Relaxed structures from a DFT study of the reaction O-H* + Si2Cl6 → O-Si(SiCl3)Cl2* + HCl (first ligand exchange; SiCl3 = trichlorosilyl) on hydroxylated α-Al2O3(0001), with 15.3 bridging OH per nm²

They can include metastable forms and reference structures, such as a clean host or a free molecule. Learned potentials proposed many of the starting structures, and made any amorphous part.

A slab (Al49Cl6H21O84Si2), relaxed in r2SCAN+rVV10 with the first 35 atoms held:
162
Lattice="12.5758 0 0 -6.2879 10.891 0 0 0 27.5" pbc="T T F"
Al 0.001 0 6
Al 8.085 1.556 6
Al 3.594 3.112 6
Al -0.897 4.668 6
Al 7.187 6.224 6
Al 2.696 7.78 6
Al -1.796 9.335 6
O 11.002 0.59 6.137
O 1.299 1.069 6.137
O 3.871 1.453 6.137
O 6.511 2.146 6.137
O 9.383 2.625 6.137
O -0.621 3.009 6.137
O 2.019 3.702 6.137
O 4.892 4.181 6.137
O 7.464 4.565 6.137
O -2.472 5.258 6.137
O 0.401 5.737 6.137
O 2.972 6.121 6.137
O 5.612 6.814 6.137
O -4.091 7.293 6.137
O -1.519 7.677 6.137
O 1.121 8.369 6.137
O 3.994 8.848 6.137
O 6.565 9.233 6.137
O -3.37 9.925 6.137
O -0.498 10.404 6.137
O 2.074 10.789 6.137
Al 5.391 1.038 7.002
Al 0.899 2.594 7.002
Al 8.984 4.149 7.002
Al 4.492 5.705 7.002
Al 0.001 7.261 7.002
Al -4.491 8.817 7.002
Al 3.594 10.373 7.002
Al 2.695 0.519 7.281
Al 10.78 2.075 7.281
Al 6.289 3.631 7.28
Al 1.797 5.187 7.281
Al -2.694 6.743 7.281
Al 5.39 8.299 7.28
Al 0.899 9.854 7.281
O 4.275 0.065 8.28
O 6.789 0.559 8.278
O 9.598 0.933 8.279
O -0.216 1.621 8.28
O 2.297 2.115 8.277
O 5.107 2.488 8.278
O 7.869 3.177 8.28
O 10.382 3.671 8.279
O 0.615 4.045 8.279
O 3.377 4.733 8.279
O 5.89 5.227 8.277
O 8.7 5.601 8.279
O -1.115 6.289 8.281
O 1.398 6.783 8.278
O 4.208 7.157 8.278
O 6.97 7.845 8.28
O -3.092 8.338 8.278
O -0.284 8.712 8.279
O 2.478 9.401 8.28
O 4.992 9.894 8.278
O -4.775 10.268 8.279
Al 3.594 3.111 9.149
Al 7.187 6.222 9.15
Al 8.086 1.555 9.151
Al -0.897 4.666 9.152
Al 2.696 7.778 9.15
Al -1.795 9.334 9.152
Al -6.287 10.89 9.15
Al 5.387 1.038 9.611
Al 0.896 2.594 9.611
Al 8.981 4.15 9.611
Al 4.489 5.706 9.61
Al -0.003 7.262 9.612
Al -4.494 8.817 9.611
Al 3.59 10.374 9.611
O 8.36 0.121 10.463
O 11.186 0.478 10.467
O 1.111 0.963 10.464
O 3.869 1.676 10.462
O 6.695 2.034 10.467
O 9.197 2.521 10.467
O -0.622 3.233 10.464
O 2.204 3.591 10.465
O 4.705 4.075 10.463
O 7.462 4.788 10.462
O -2.289 5.145 10.47
O 0.213 5.632 10.467
O 2.969 6.343 10.46
O 5.797 6.702 10.464
O 8.299 7.188 10.467
O -1.521 7.901 10.465
O 1.304 8.257 10.468
O 3.806 8.744 10.465
O 6.563 9.456 10.463
O -3.187 9.813 10.469
O -0.685 10.3 10.468
Al 2.695 0.518 11.385
Al 10.781 2.074 11.386
Al 6.289 3.63 11.384
Al 1.798 5.185 11.386
Al -2.694 6.741 11.388
Al 5.39 8.296 11.384
Al 0.9 9.853 11.387
Al 12.553 0.019 11.722
Al 8.064 1.577 11.723
Al 3.573 3.131 11.719
Al -0.919 4.688 11.725
Al 7.163 6.244 11.72
Al 2.671 7.799 11.721
Al -1.819 9.357 11.724
O 6.94 0.444 12.612
O 9.606 1.098 12.565
O -0.423 1.541 12.629
O 2.437 2.002 12.595
H 0.332 2.155 12.647
O 5.115 2.654 12.564
O 7.663 3.099 12.628
O -2.044 3.555 12.612
H 8.416 3.714 12.647
O 0.624 4.212 12.569
O 3.177 4.652 12.629
O 6.034 5.113 12.601
H 3.93 5.268 12.636
O 8.703 5.767 12.57
O -1.321 6.209 12.631
O 1.551 6.665 12.609
O 4.214 7.32 12.557
O 6.763 7.765 12.626
O -2.942 8.223 12.612
H 7.516 8.379 12.646
O -0.277 8.88 12.569
O 2.272 9.32 12.628
O 5.141 9.777 12.611
H 3.027 9.933 12.648
O -4.769 10.434 12.567
O -2.222 10.879 12.631
H 4.817 0.606 12.651
H -0.568 6.824 12.651
H 7.34 0.156 13.436
H 2.81 1.73 13.435
H -1.646 3.268 13.437
H 6.429 4.826 13.428
H 1.956 6.375 13.43
H -2.543 7.934 13.437
H 5.541 9.483 13.433
H 9.785 1.343 13.472
H 5.285 2.9 13.473
H 0.797 4.467 13.475
H 8.862 6.028 13.476
H 4.383 7.549 13.47
H -0.108 9.14 13.474
H -4.598 10.688 13.473
Cl 3.645 2.488 15.789
Cl 6.9 4.256 15.776
Cl 1.99 5.404 15.899
Cl 5.365 7.206 15.858
Si 3.444 4.267 16.76
Si 5.517 5.39 16.757
Cl 2.895 3.888 18.681
Cl 6.138 5.659 18.675

A slab (Al49Cl6H21O84Si2), relaxed in r2SCAN+rVV10 with the first 35 atoms held:
162
Lattice="12.5758 0 0 -6.2879 10.891 0 0 0 27.5" pbc="T T F"
Al 0.001 0 6
Al 8.085 1.556 6
Al 3.594 3.112 6
Al -0.897 4.668 6
Al 7.187 6.224 6
Al 2.696 7.78 6
Al -1.796 9.335 6
O 11.002 0.59 6.137
O 1.299 1.069 6.137
O 3.871 1.453 6.137
O 6.511 2.146 6.137
O 9.383 2.625 6.137
O -0.621 3.009 6.137
O 2.019 3.702 6.137
O 4.892 4.181 6.137
O 7.464 4.565 6.137
O -2.472 5.258 6.137
O 0.401 5.737 6.137
O 2.972 6.121 6.137
O 5.612 6.814 6.137
O -4.091 7.293 6.137
O -1.519 7.677 6.137
O 1.121 8.369 6.137
O 3.994 8.848 6.137
O 6.565 9.233 6.137
O -3.37 9.925 6.137
O -0.498 10.404 6.137
O 2.074 10.789 6.137
Al 5.391 1.038 7.002
Al 0.899 2.594 7.002
Al 8.984 4.149 7.002
Al 4.492 5.705 7.002
Al 0.001 7.261 7.002
Al -4.491 8.817 7.002
Al 3.594 10.373 7.002
Al 2.695 0.519 7.281
Al 10.78 2.075 7.281
Al 6.289 3.631 7.28
Al 1.797 5.187 7.28
Al -2.694 6.743 7.281
Al 5.39 8.298 7.281
Al 0.899 9.854 7.28
O 4.275 0.065 8.28
O 6.789 0.559 8.278
O 9.598 0.933 8.279
O -0.216 1.621 8.281
O 2.297 2.115 8.277
O 5.106 2.489 8.278
O 7.869 3.177 8.28
O 10.382 3.671 8.278
O 0.615 4.044 8.278
O 3.376 4.733 8.28
O 5.89 5.227 8.278
O 8.699 5.601 8.278
O -1.115 6.29 8.279
O 1.399 6.783 8.278
O 4.208 7.156 8.279
O 6.97 7.845 8.281
O -3.092 8.339 8.278
O -0.283 8.712 8.279
O 2.479 9.401 8.281
O 4.992 9.894 8.278
O -4.775 10.268 8.279
Al 3.594 3.111 9.15
Al -0.896 4.667 9.149
Al 8.086 1.555 9.15
Al 7.188 6.222 9.151
Al 2.696 7.778 9.15
Al -1.795 9.334 9.151
Al -6.287 10.889 9.151
Al 5.387 1.039 9.611
Al 0.896 2.594 9.611
Al 8.981 4.15 9.61
Al 4.489 5.706 9.611
Al -0.003 7.262 9.611
Al -4.493 8.818 9.612
Al 3.591 10.373 9.612
O 8.361 0.121 10.464
O 11.185 0.477 10.469
O 1.112 0.964 10.465
O 3.867 1.676 10.46
O 6.696 2.034 10.465
O 9.197 2.521 10.466
O -0.623 3.232 10.463
O 2.202 3.59 10.468
O 4.703 4.077 10.464
O 7.462 4.789 10.461
O -2.289 5.146 10.467
O 0.213 5.633 10.462
O 2.971 6.343 10.465
O 5.795 6.702 10.47
O 8.298 7.188 10.467
O -1.521 7.901 10.464
O 1.305 8.257 10.468
O 3.807 8.744 10.467
O 6.564 9.455 10.465
O -3.186 9.813 10.469
O -0.684 10.3 10.467
Al 2.696 0.518 11.387
Al 10.78 2.073 11.387
Al 6.29 3.63 11.383
Al 1.795 5.184 11.387
Al -2.694 6.742 11.387
Al 5.391 8.296 11.388
Al 0.9 9.853 11.387
Al 12.555 0.019 11.722
Al 8.063 1.577 11.722
Al 3.572 3.131 11.72
Al -0.923 4.688 11.718
Al 7.165 6.243 11.723
Al 2.673 7.799 11.72
Al -1.818 9.356 11.723
O 6.939 0.444 12.612
H 4.821 0.604 12.646
O 9.604 1.1 12.57
O -0.421 1.542 12.625
O 2.446 1.999 12.604
H 0.331 2.16 12.641
O 5.118 2.654 12.553
O 7.662 3.097 12.628
O -2.044 3.555 12.612
O 0.616 4.216 12.567
O 3.165 4.646 12.635
O 6.04 5.109 12.603
O 8.707 5.766 12.566
O -1.321 6.209 12.628
O 1.55 6.666 12.607
H -0.567 6.824 12.648
O 4.212 7.325 12.576
O 6.763 7.763 12.632
O -2.944 8.223 12.61
O -0.277 8.879 12.57
O 2.272 9.32 12.629
O 5.145 9.777 12.615
O -4.768 10.435 12.57
O -2.218 10.877 12.63
H 8.415 3.712 12.65
H 3.917 5.262 12.664
H 7.518 8.376 12.651
H 3.024 9.937 12.651
H 7.34 0.159 13.437
H 2.83 1.724 13.441
H -1.642 3.277 13.438
H 6.426 4.815 13.431
H 1.941 6.383 13.437
H -2.549 7.937 13.437
H 5.553 9.486 13.434
H 9.766 1.37 13.473
H 5.292 2.88 13.466
H 0.749 4.524 13.464
H 8.875 6.017 13.474
H 4.356 7.626 13.473
H -0.111 9.147 13.473
H -4.593 10.694 13.474
Cl 0.621 2.432 15.549
Cl 4.635 5.315 15.639
Cl 4.337 2.005 15.765
Cl 0.86 5.716 15.825
Si 3.789 3.766 16.641
Si 1.44 3.936 16.639
Cl 0.757 3.844 18.553
Cl 4.463 3.773 18.561

A slab (Al49Cl6H21O84Si2), relaxed in r2SCAN+rVV10 with the first 35 atoms held:
162
Lattice="12.5758 0 0 -6.2879 10.891 0 0 0 27.5" pbc="T T F"
Al 0.001 0 6
Al 8.085 1.556 6
Al 3.594 3.112 6
Al -0.897 4.668 6
Al 7.187 6.224 6
Al 2.696 7.78 6
Al -1.796 9.335 6
O 11.002 0.59 6.137
O 1.299 1.069 6.137
O 3.871 1.453 6.137
O 6.511 2.146 6.137
O 9.383 2.625 6.137
O -0.621 3.009 6.137
O 2.019 3.702 6.137
O 4.892 4.181 6.137
O 7.464 4.565 6.137
O -2.472 5.258 6.137
O 0.401 5.737 6.137
O 2.972 6.121 6.137
O 5.612 6.814 6.137
O -4.091 7.293 6.137
O -1.519 7.677 6.137
O 1.121 8.369 6.137
O 3.994 8.848 6.137
O 6.565 9.233 6.137
O -3.37 9.925 6.137
O -0.498 10.404 6.137
O 2.074 10.788 6.137
Al 5.39 1.038 7.002
Al 0.899 2.594 7.002
Al 8.984 4.149 7.002
Al 4.492 5.705 7.002
Al 0.001 7.261 7.002
Al -4.49 8.817 7.002
Al 3.594 10.373 7.002
Al 2.695 0.519 7.281
Al 10.78 2.075 7.281
Al 6.289 3.631 7.28
Al 1.797 5.187 7.281
Al -2.694 6.743 7.281
Al 5.391 8.299 7.281
Al 0.899 9.854 7.281
O 4.275 0.066 8.281
O 6.789 0.559 8.278
O 9.598 0.933 8.279
O -0.216 1.621 8.281
O 2.297 2.115 8.279
O 5.106 2.489 8.279
O 7.868 3.177 8.28
O 10.382 3.671 8.278
O 0.615 4.044 8.279
O 3.377 4.733 8.28
O 5.89 5.227 8.278
O 8.7 5.6 8.279
O -1.114 6.289 8.28
O 1.399 6.782 8.278
O 4.208 7.156 8.279
O 6.97 7.845 8.28
O -3.092 8.339 8.278
O -0.283 8.712 8.279
O 2.479 9.401 8.28
O 4.992 9.894 8.278
O -4.774 10.268 8.279
Al 8.085 1.555 9.15
Al 3.595 3.11 9.151
Al -0.897 4.667 9.151
Al 7.188 6.222 9.151
Al 2.696 7.778 9.15
Al -1.794 9.334 9.151
Al -6.286 10.889 9.151
Al 5.387 1.038 9.611
Al 0.896 2.594 9.612
Al 8.98 4.15 9.611
Al 4.489 5.706 9.611
Al -0.002 7.262 9.612
Al -4.492 8.818 9.611
Al 3.59 10.374 9.611
O 8.36 0.119 10.464
O 11.185 0.478 10.469
O 1.112 0.965 10.467
O 3.869 1.677 10.464
O 6.694 2.035 10.466
O 9.196 2.52 10.465
O -0.623 3.232 10.465
O 2.203 3.59 10.469
O 4.704 4.077 10.466
O 7.462 4.788 10.463
O -2.289 5.145 10.468
O 0.213 5.631 10.465
O 2.97 6.344 10.462
O 5.797 6.701 10.466
O 8.299 7.188 10.466
O -1.522 7.899 10.462
O 1.307 8.259 10.466
O 3.806 8.744 10.466
O 6.565 9.456 10.461
O -3.187 9.813 10.469
O -0.685 10.299 10.465
Al 2.697 0.518 11.387
Al 10.779 2.073 11.387
Al 6.288 3.63 11.386
Al 1.797 5.186 11.386
Al -2.693 6.741 11.386
Al 5.392 8.296 11.384
Al 0.898 9.852 11.388
Al 12.555 0.02 11.722
Al 8.06 1.575 11.719
Al 3.57 3.134 11.723
Al -0.921 4.687 11.722
Al 7.165 6.243 11.722
Al 2.674 7.799 11.72
Al -1.818 9.355 11.723
O 6.933 0.444 12.602
H 4.826 0.597 12.648
O 9.6 1.102 12.567
O -0.424 1.538 12.633
O 2.448 1.999 12.612
O 5.112 2.657 12.569
O 7.661 3.096 12.628
O -2.044 3.554 12.612
H 8.414 3.711 12.649
O 0.62 4.211 12.569
O 3.168 4.656 12.63
O 6.041 5.111 12.611
H 3.92 5.273 12.65
O 8.706 5.766 12.568
O -1.321 6.209 12.628
O 1.542 6.669 12.6
H -0.567 6.824 12.645
O 4.216 7.321 12.562
O 6.764 7.764 12.628
O -2.941 8.222 12.611
O -0.276 8.875 12.56
O 2.273 9.317 12.639
O 5.144 9.774 12.605
O -4.768 10.434 12.569
O -2.217 10.876 12.63
H 0.329 2.153 12.654
H 7.518 8.379 12.65
H 3.024 9.937 12.653
H 7.298 0.171 13.446
H 2.851 1.71 13.434
H -1.643 3.267 13.436
H 6.441 4.824 13.435
H 1.924 6.395 13.437
H -2.541 7.934 13.436
H 5.541 9.479 13.428
H 9.745 1.384 13.47
H 5.278 2.921 13.473
H 0.788 4.474 13.473
H 8.873 6.027 13.472
H 4.384 7.567 13.472
H -0.097 9.114 13.469
H -4.604 10.698 13.473
Cl 3.847 10.479 15.577
Cl 2.814 7.311 15.778
Cl 0.575 9.817 15.821
Si 2.454 9.229 16.361
Si 2.585 9.319 18.682
Cl 8.509 0.332 19.297
Cl 4.447 8.753 19.27
Cl 1.202 8.064 19.488

A slab (Al49Cl5H20O84Si2), relaxed in r2SCAN+rVV10 with the first 35 atoms held:
160
Lattice="12.5758 0 0 -6.2879 10.891 0 0 0 27.5" pbc="T T F"
Al 0.001 0 6
Al 8.085 1.556 6
Al 3.594 3.112 6
Al -0.897 4.668 6
Al 7.187 6.224 6
Al 2.696 7.78 6
Al -1.796 9.335 6
O 11.002 0.59 6.137
O 1.299 1.069 6.137
O 3.871 1.453 6.137
O 6.511 2.146 6.137
O 9.383 2.625 6.137
O -0.621 3.009 6.137
O 2.019 3.702 6.137
O 4.892 4.181 6.137
O 7.464 4.565 6.137
O -2.472 5.258 6.137
O 0.401 5.737 6.137
O 2.972 6.121 6.137
O 5.612 6.814 6.137
O -4.091 7.293 6.137
O -1.519 7.677 6.137
O 1.121 8.369 6.137
O 3.994 8.848 6.137
O 6.565 9.233 6.137
O -3.37 9.925 6.137
O -0.498 10.404 6.137
O 2.074 10.789 6.137
Al 5.391 1.038 7.002
Al 0.899 2.594 7.002
Al 8.984 4.149 7.002
Al 4.492 5.705 7.002
Al 0.001 7.261 7.002
Al -4.491 8.817 7.002
Al 3.594 10.373 7.002
Al 2.696 0.518 7.279
Al 10.779 2.075 7.28
Al 6.29 3.631 7.28
Al 1.796 5.189 7.282
Al -2.694 6.742 7.281
Al 5.391 8.298 7.281
Al 0.899 9.855 7.281
O 4.275 0.067 8.28
O 6.788 0.56 8.277
O 9.598 0.933 8.278
O -0.215 1.623 8.28
O 2.296 2.117 8.278
O 5.105 2.488 8.277
O 7.871 3.175 8.28
O 10.386 3.668 8.277
O 0.615 4.048 8.284
O 3.373 4.737 8.285
O 5.89 5.224 8.272
O 8.702 5.598 8.276
O -1.109 6.289 8.283
O 1.401 6.785 8.282
O 4.204 7.153 8.284
O 6.971 7.843 8.276
O -3.092 8.339 8.274
O -0.28 8.714 8.28
O 2.476 9.402 8.281
O 4.992 9.895 8.274
O -4.776 10.269 8.276
Al 0 -0.001 9.147
Al 3.596 3.112 9.141
Al 7.189 6.217 9.148
Al 8.087 1.554 9.154
Al -0.899 4.667 9.155
Al 2.693 7.785 9.156
Al -1.794 9.334 9.151
Al 5.39 1.038 9.612
Al 0.896 2.593 9.608
Al 8.985 4.145 9.613
Al 4.49 5.707 9.611
Al -0.001 7.269 9.616
Al -4.492 8.813 9.606
Al 3.589 10.376 9.611
O 5.806 6.694 10.45
O 8.359 0.125 10.461
O 11.186 0.476 10.465
O 1.106 0.962 10.466
O 3.86 1.678 10.462
O 6.696 2.034 10.466
O 9.206 2.52 10.471
O -0.606 3.231 10.479
O 2.199 3.593 10.471
O 4.709 4.072 10.454
O 7.464 4.783 10.459
O -2.276 5.137 10.457
O 0.233 5.651 10.488
O 2.958 6.351 10.488
O 8.301 7.182 10.456
O -1.525 7.907 10.455
O 1.306 8.252 10.489
O 3.811 8.741 10.452
O 6.562 9.45 10.453
O -3.19 9.815 10.46
O -0.687 10.302 10.467
Al 2.685 0.515 11.376
Al 10.791 2.074 11.401
Al 6.296 3.624 11.394
Al 1.816 5.194 11.384
Al -2.698 6.738 11.373
Al 5.404 8.281 11.378
Al 0.899 9.861 11.396
Al 8.07 1.578 11.728
Al 3.592 3.13 11.699
Al -0.897 4.691 11.731
Al 7.169 6.233 11.721
Al 2.705 7.823 11.734
Al -1.827 9.365 11.723
Al 6.249 10.871 11.716
O 4.255 7.307 12.515
O 4.045 0.008 12.615
O 6.933 0.451 12.603
O 9.612 1.106 12.572
O -0.43 1.489 12.644
O 2.388 2.057 12.594
O 5.106 2.647 12.562
O 7.662 3.097 12.625
O -2 3.553 12.622
O 0.656 4.391 12.647
O 3.193 4.658 12.595
O 6.027 5.109 12.589
H 3.956 5.263 12.623
O 8.71 5.754 12.554
O -1.339 6.222 12.579
H -0.645 6.896 12.625
O 6.778 7.758 12.613
O -2.952 8.229 12.601
H 7.542 8.357 12.64
O -0.284 8.884 12.563
O 2.276 9.341 12.608
O 5.126 9.753 12.591
O -4.769 10.448 12.553
H 4.797 0.624 12.653
H 0.42 1.946 12.675
H 8.402 3.727 12.656
H 3.021 9.964 12.66
O 1.651 6.724 12.799
H 1.026 3.54 12.9
H 4.413 7.488 13.443
H -2.586 7.953 13.445
H 7.278 0.182 13.457
H 9.77 1.349 13.485
H 2.716 1.791 13.459
H 5.231 2.901 13.477
H -1.632 3.31 13.475
H 6.341 4.859 13.461
H 8.896 5.98 13.465
H -0.144 9.09 13.489
H 5.45 9.48 13.452
H -4.576 10.598 13.477
Si 1.672 6.489 14.381
Cl -0.107 7.057 15.277
Cl 3.062 7.742 15.326
Cl 1.09 2.887 15.427
Cl 4.207 4.022 15.577
Si 2.226 4.589 15.655
Cl 1.922 5.158 17.599

A slab (Al49Cl5H20O84Si2), relaxed in r2SCAN+rVV10 with the first 35 atoms held:
160
Lattice="12.5758 0 0 -6.2879 10.891 0 0 0 27.5" pbc="T T F"
Al 0.001 0 6
Al 8.085 1.556 6
Al 3.594 3.112 6
Al -0.897 4.668 6
Al 7.187 6.224 6
Al 2.696 7.78 6
Al -1.796 9.335 6
O 11.002 0.59 6.137
O 1.299 1.069 6.137
O 3.871 1.453 6.137
O 6.511 2.146 6.137
O 9.383 2.625 6.137
O -0.621 3.009 6.137
O 2.019 3.702 6.137
O 4.892 4.181 6.137
O 7.464 4.565 6.137
O -2.472 5.258 6.137
O 0.401 5.737 6.137
O 2.972 6.121 6.137
O 5.612 6.814 6.137
O -4.091 7.293 6.137
O -1.519 7.677 6.137
O 1.121 8.369 6.137
O 3.994 8.848 6.137
O 6.565 9.233 6.137
O -3.37 9.925 6.137
O -0.498 10.404 6.137
O 2.074 10.789 6.137
Al 5.391 1.038 7.002
Al 0.899 2.594 7.002
Al 8.984 4.149 7.002
Al 4.492 5.705 7.002
Al 0.001 7.261 7.002
Al -4.491 8.817 7.002
Al 3.594 10.373 7.002
Al 2.696 0.518 7.279
Al 10.779 2.075 7.28
Al 6.29 3.631 7.28
Al 1.796 5.189 7.282
Al -2.694 6.742 7.281
Al 5.391 8.298 7.281
Al 0.899 9.856 7.281
O 4.274 0.067 8.279
O 6.788 0.561 8.277
O 9.598 0.932 8.277
O -0.215 1.623 8.279
O 2.296 2.117 8.279
O 5.105 2.489 8.277
O 7.87 3.176 8.28
O 10.386 3.668 8.278
O 0.615 4.048 8.284
O 3.374 4.737 8.286
O 5.89 5.224 8.273
O 8.703 5.599 8.277
O -1.108 6.288 8.284
O 1.401 6.784 8.283
O 4.203 7.152 8.286
O 6.972 7.843 8.276
O -3.092 8.34 8.274
O -0.28 8.713 8.28
O 2.475 9.401 8.28
O 4.992 9.894 8.274
O -4.776 10.269 8.276
Al 3.596 3.112 9.143
Al 7.189 6.217 9.148
Al -1.794 9.334 9.149
Al 6.287 10.89 9.146
Al 8.087 1.555 9.154
Al -0.898 4.666 9.155
Al 2.692 7.785 9.157
Al 5.389 1.039 9.611
Al 0.896 2.592 9.607
Al 8.988 4.146 9.614
Al 4.489 5.709 9.613
Al -0.001 7.268 9.615
Al -4.491 8.813 9.606
Al 3.588 10.375 9.611
O 5.808 6.694 10.449
O 8.357 0.121 10.461
O 11.185 0.476 10.462
O 1.105 0.963 10.465
O 3.862 1.681 10.464
O 6.694 2.035 10.468
O 9.202 2.516 10.466
O -0.607 3.231 10.474
O 2.199 3.593 10.471
O 4.711 4.074 10.458
O 7.469 4.784 10.462
O -2.272 5.143 10.459
O 0.235 5.651 10.496
O 2.953 6.348 10.491
O 8.304 7.184 10.459
O -1.528 7.903 10.451
O 1.308 8.25 10.487
O 3.808 8.74 10.451
O 6.563 9.45 10.452
O -3.191 9.816 10.459
O -0.689 10.303 10.46
Al 2.684 0.517 11.374
Al 10.786 2.072 11.398
Al 6.299 3.627 11.391
Al 1.817 5.188 11.391
Al -2.692 6.739 11.379
Al 5.402 8.285 11.375
Al 0.896 9.859 11.393
Al 8.066 1.573 11.73
Al 3.595 3.134 11.701
Al -0.896 4.686 11.73
Al 7.174 6.237 11.72
Al 2.698 7.819 11.737
Al -1.828 9.368 11.719
Al 6.249 10.874 11.715
O 4.252 7.317 12.5
O -0.284 8.882 12.532
O 4.044 0.009 12.614
O 6.929 0.446 12.602
O 9.609 1.102 12.568
O -0.446 1.483 12.648
O 2.384 2.056 12.586
O 5.107 2.651 12.571
O 7.663 3.098 12.625
O -2.024 3.554 12.585
H 8.412 3.717 12.648
O 0.653 4.352 12.648
O 3.185 4.651 12.602
O 6.037 5.111 12.598
H 3.939 5.265 12.643
O 8.717 5.762 12.561
O -1.31 6.228 12.6
H -0.619 6.909 12.581
O 6.776 7.759 12.614
O -2.946 8.229 12.602
H 7.537 8.363 12.642
O 2.279 9.334 12.618
O 5.125 9.755 12.587
O -4.769 10.448 12.552
H 4.801 0.618 12.652
H 0.393 1.951 12.714
H 3.026 9.956 12.655
H 1.066 3.501 12.839
O 1.636 6.721 12.82
H 4.444 7.392 13.435
H -2.58 7.962 13.449
H 5.444 9.476 13.447
H 7.264 0.163 13.457
H 9.787 1.319 13.482
H 2.714 1.802 13.453
H 5.263 2.902 13.481
H -1.731 3.352 13.477
H 6.389 4.85 13.452
H 8.894 5.997 13.472
H -0.105 9.023 13.464
H -4.578 10.598 13.477
Si 1.62 6.511 14.404
Cl 3.489 6.549 15.327
Cl 0.63 8.095 15.353
Cl 1.423 2.906 15.5
Cl -1.401 4.638 15.538
Si 0.641 4.796 15.673
Cl 1.004 5.332 17.619

A slab (Al49Cl5H20O84Si2), relaxed in r2SCAN+rVV10 with the first 35 atoms held:
160
Lattice="12.5758 0 0 -6.2879 10.891 0 0 0 27.5" pbc="T T F"
Al 0.001 0 6
Al 8.085 1.556 6
Al 3.594 3.112 6
Al -0.897 4.668 6
Al 7.187 6.224 6
Al 2.696 7.78 6
Al -1.796 9.335 6
O 11.002 0.59 6.137
O 1.299 1.069 6.137
O 3.871 1.453 6.137
O 6.511 2.146 6.137
O 9.383 2.625 6.137
O -0.621 3.009 6.137
O 2.019 3.702 6.137
O 4.892 4.181 6.137
O 7.464 4.565 6.137
O -2.472 5.258 6.137
O 0.401 5.737 6.137
O 2.972 6.121 6.137
O 5.612 6.814 6.137
O -4.091 7.293 6.137
O -1.519 7.677 6.137
O 1.121 8.369 6.137
O 3.994 8.848 6.137
O 6.565 9.233 6.137
O -3.37 9.925 6.137
O -0.498 10.404 6.137
O 2.074 10.789 6.137
Al 5.391 1.038 7.002
Al 0.899 2.594 7.002
Al 8.984 4.149 7.002
Al 4.492 5.705 7.002
Al 0.001 7.261 7.002
Al -4.491 8.817 7.002
Al 3.594 10.373 7.002
Al 2.696 0.518 7.277
Al 10.779 2.075 7.28
Al 6.29 3.63 7.28
Al 1.797 5.188 7.282
Al -2.693 6.742 7.281
Al 5.389 8.3 7.283
Al 0.9 9.856 7.281
O 4.278 0.063 8.275
O 6.791 0.562 8.276
O 9.597 0.935 8.277
O -0.214 1.622 8.276
O 2.299 2.113 8.27
O 5.107 2.489 8.276
O 7.867 3.18 8.282
O 10.38 3.671 8.275
O 0.616 4.047 8.279
O 3.375 4.738 8.287
O 5.888 5.228 8.278
O 8.698 5.6 8.278
O -1.108 6.285 8.282
O 1.406 6.782 8.288
O 4.199 7.152 8.293
O 6.968 7.845 8.276
O -3.091 8.338 8.271
O -0.276 8.709 8.279
O 2.475 9.404 8.284
O 4.99 9.894 8.276
O -4.774 10.268 8.273
Al 3.595 3.106 9.141
Al 7.184 6.226 9.144
Al -1.791 9.331 9.145
Al 8.088 1.557 9.156
Al -0.899 4.662 9.151
Al 2.692 7.792 9.165
Al -6.287 10.889 9.15
Al 5.394 1.031 9.608
Al 0.89 2.586 9.604
Al 8.98 4.153 9.612
Al 4.486 5.708 9.615
Al 0.006 7.261 9.616
Al -4.491 8.822 9.604
Al 3.594 10.38 9.617
O 2.211 3.568 10.448
O 8.303 7.187 10.449
O 6.569 9.468 10.445
O 8.363 0.125 10.466
O 11.19 0.494 10.455
O 1.119 0.964 10.461
O 3.872 1.663 10.457
O 6.694 2.036 10.466
O 9.193 2.528 10.47
O -0.624 3.24 10.452
O 4.702 4.071 10.463
O 7.454 4.797 10.466
O -2.283 5.15 10.463
O 0.237 5.644 10.489
O 2.96 6.328 10.53
O 5.787 6.712 10.471
O -1.522 7.895 10.45
O 1.317 8.236 10.494
O 3.804 8.739 10.463
O -3.181 9.809 10.457
O -0.675 10.295 10.454
Al 2.698 0.499 11.388
Al 10.782 2.084 11.392
Al 6.285 3.633 11.375
Al 1.813 5.128 11.375
Al -2.695 6.742 11.383
Al 5.405 8.341 11.393
Al 0.911 9.852 11.391
Al -0.012 0.038 11.724
Al 8.059 1.589 11.734
Al 3.571 3.079 11.707
Al -0.913 4.699 11.725
Al 7.177 6.267 11.705
Al -1.811 9.351 11.708
Al 2.715 7.787 11.753
O 0.641 4.239 12.523
O -0.267 8.874 12.526
O 5.126 9.82 12.546
O 6.938 0.446 12.609
H 4.837 0.58 12.644
O 9.602 1.124 12.571
O -0.416 1.559 12.62
O 2.436 1.98 12.598
H 0.34 2.168 12.635
O 5.119 2.667 12.557
O 7.639 3.127 12.619
O -2.037 3.573 12.605
O 3.159 4.596 12.614
H 3.99 5.083 12.636
O 5.973 5.174 12.59
O 8.694 5.766 12.565
O -1.326 6.221 12.618
H -0.624 6.891 12.627
O 6.786 7.785 12.592
O -2.939 8.224 12.596
H 7.531 8.407 12.64
O 2.285 9.319 12.625
O -4.763 10.426 12.554
O -2.212 10.867 12.617
H 8.39 3.743 12.654
O 4.259 7.456 12.651
H 3.042 9.931 12.665
H 4.697 6.621 12.85
O 1.657 6.726 12.887
H -2.578 7.963 13.447
H 5.306 9.509 13.436
H 7.291 0.162 13.456
H 9.782 1.33 13.488
H 2.787 1.717 13.452
H 5.304 2.835 13.48
H -1.681 3.305 13.455
H 0.857 4.307 13.456
H 6.299 4.917 13.457
H 8.858 6.027 13.471
H -0.131 9.064 13.456
H -4.598 10.624 13.475
Si 1.755 6.796 14.477
Cl 1.429 4.958 15.407
Cl 0.282 7.976 15.368
Cl 5.299 6.372 15.564
Cl 4.11 9.496 15.551
Si 3.608 7.517 15.732
Cl 3.004 7.3 17.68
